Relaxed surfaces of CKB4N3 (P-6m2)

Miller indices refer to the conventional cell with roughly a = 5.1 Å, c = 5.7 Å. A slab's termination, or an adsorbate's site, needn't be the most stable one. Unless it was free, the lattice is the bulk crystal's, which may come from another functional.

A (0001) slab (24 B, 6 C, 6 K and 18 N atoms), relaxed in r2SCAN with the first 20 atoms held:
54
Lattice="5.1192 0 0 0 8.8667 0 0 0 32.5297" pbc="T T F"
K 0 0 13.437
K 2.56 4.433 13.437
C 0 0 16.265
B 0 1.488 16.265
B 2.56 1.478 16.265
N 1.277 2.218 16.265
N 3.842 2.218 16.265
B 1.271 3.69 16.265
B 3.848 3.69 16.265
N 0 4.431 16.265
C 2.56 4.433 16.265
B 0 5.911 16.265
B 2.56 5.921 16.265
N 1.282 6.651 16.265
N 3.837 6.651 16.265
B 1.288 8.123 16.265
B 3.831 8.123 16.265
N 2.56 8.864 16.265
K 0 0 19.093
K 2.56 4.433 19.093
K 0 4.202 8.419
B 1.288 0.755 10.712
B 3.831 0.755 10.712
N 2.56 1.496 10.721
N 0 5.923 10.723
C 2.56 5.93 10.727
B 0 7.414 10.682
B 2.56 7.422 10.693
N 1.281 8.15 10.697
N 3.838 8.15 10.697
C 0 1.494 10.8
B 2.56 2.959 10.786
N 1.277 3.715 10.842
N 3.842 3.715 10.842
B 1.278 5.197 10.784
B 3.841 5.197 10.784
B 0 2.964 10.892
B 2.56 7.397 21.638
B 1.282 0.764 21.746
B 3.837 0.764 21.746
C 2.56 5.928 21.73
B 0 7.393 21.743
N 1.282 8.148 21.688
N 3.837 8.148 21.688
C 0 1.497 21.803
N 2.56 1.49 21.806
B 0 2.989 21.837
B 2.56 2.98 21.848
N 1.279 3.716 21.833
N 3.841 3.716 21.833
B 1.271 5.189 21.818
B 3.848 5.189 21.818
N 0 5.93 21.809
K 2.56 8.635 24.111

A (0001) slab (12 B, 3 C, 3 K and 9 N atoms), relaxed in r2SCAN with the first 9 atoms held:
27
Lattice="5.1192 0 0 -2.5596 4.4334 0 0 0 29.7014" pbc="T T F"
C 0 0 13.437
B 0 1.488 13.437
B 2.56 1.478 13.437
N -1.277 2.218 13.437
N 1.277 2.218 13.437
B -1.271 3.69 13.437
B 1.271 3.69 13.437
N 0 4.431 13.437
K 0 0 16.265
C 0 0 7.791
B 0 1.497 7.796
B 2.56 1.478 7.818
N -1.275 2.219 7.84
N 1.275 2.219 7.84
B -1.263 3.685 7.796
B 1.263 3.685 7.796
N 0 4.428 7.84
K 0 0 10.579
C 0 0 19.127
B 0 1.489 19.12
B 2.56 1.478 19.121
N -1.277 2.218 19.12
N 1.277 2.218 19.12
B -1.27 3.689 19.12
B 1.27 3.689 19.12
N 0 4.43 19.12
K 0 0 21.898
